Relaxed crystal structures

Ba3ScB9O18 (P63/m), relaxed in r2SCAN:
{"group": "P6_3/m", "cell": {"a": 7.165, "c": 16.418}, "sites": [["Ba", "2a", 0, 0, 0.25], ["Ba", "4f", "1/3", "2/3", 0.1268], ["Sc", "2b", 0, 0, 0], ["B", "6h", 0.4947, 0.115, 0.25], ["B", "12i", 0.1691, 0.4447, 0.5787], ["O", "6h", 0.0844, 0.4163, 0.25], ["O", "6h", 0.4564, 0.2894, 0.25], ["O", "12i", 0.012, 0.2413, 0.5781], ["O", "12i", 0.1199, 0.6116, 0.5785]]}

Ba4B2ON4 (Cmce), relaxed in r2SCAN:
{"group": "Cmce", "cell": {"a": 15.813, "b": 7.295, "c": 7.323}, "sites": [["Ba", "8d", 0.1741, 0, 0], ["Ba", "8f", 0, 0.1936, 0.3065], ["B", "8d", 0.3623, 0, 0], ["O", "4a", 0, 0, 0], ["N", "16g", 0.1342, 0.13, 0.6289]]}

Rb3BP2 (C2/c), relaxed in r2SCAN:
{"group": "C2/c", "cell": {"a": 9.571, "b": 9.25, "c": 9.461, "beta": 110.68}, "sites": [["Rb", "4e", 0, 0.1541, 0.25], ["Rb", "8f", 0.2076, 0.4492, 0.9828], ["B", "4e", 0, 0.7822, 0.25], ["P", "8f", 0.1214, 0.2207, 0.6456]]}

Ca2B5O9Cl·H2O (P1), relaxed in r2SCAN:
{"group": "P1", "cell": {"a": 6.272, "b": 6.464, "c": 6.563, "alpha": 74.04, "beta": 61.78, "gamma": 61.38}, "sites": [["Ca", "1a", 0, 0, 0], ["Ca", "1a", 0.1036, 0.5505, 0.5541], ["H", "1a", 0.6847, 0.5184, 1.0169], ["H", "1a", 0.9235, 0.4782, 0.0678], ["B", "1a", 0.0353, 0.0987, 0.5284], ["B", "1a", 0.3916, 0.997, 0.1326], ["B", "1a", 0.5037, 0.8779, 0.463], ["B", "1a", 0.6225, 0.4296, 0.5481], ["B", "1a", 0.6338, 0.0219, 0.6832], ["O", "1a", 0.1344, 0.0335, 0.2903], ["O", "1a", 0.2446, 0.0572, 0.5883], ["O", "1a", 0.4299, 0.9968, 0.9114], ["O", "1a", 0.469, 0.6551, 0.4997], ["O", "1a", 0.5208, 0.2694, 0.5897], ["O", "1a", 0.5857, 0.9441, 0.205], ["O", "1a", 0.7011, 0.8544, 0.5295], ["O", "1a", 0.8682, 0.3576, 0.5415], ["O", "1a", 0.8796, 0.969, 0.7006], ["O", "1a", 0.8769, 0.4339, 0.9694], ["Cl", "1a", 0.2901, 0.5296, 0.0806]]}

Na2BO2(OH) (Pnma), relaxed in r2SCAN:
{"group": "Pnma", "cell": {"a": 8.583, "b": 3.459, "c": 9.826}, "sites": [["Na", "4c", 0.0704, 0.25, 0.1038], ["Na", "4c", 0.1732, 0.25, 0.4457], ["H", "4c", 0.4018, 0.25, 0.7713], ["B", "4c", 0.1366, 0.25, 0.7403], ["O", "4c", 0.1286, 0.25, 0.8782], ["O", "4c", 0.2698, 0.25, 0.6664], ["O", "4c", 0.4943, 0.25, 0.8373]]}
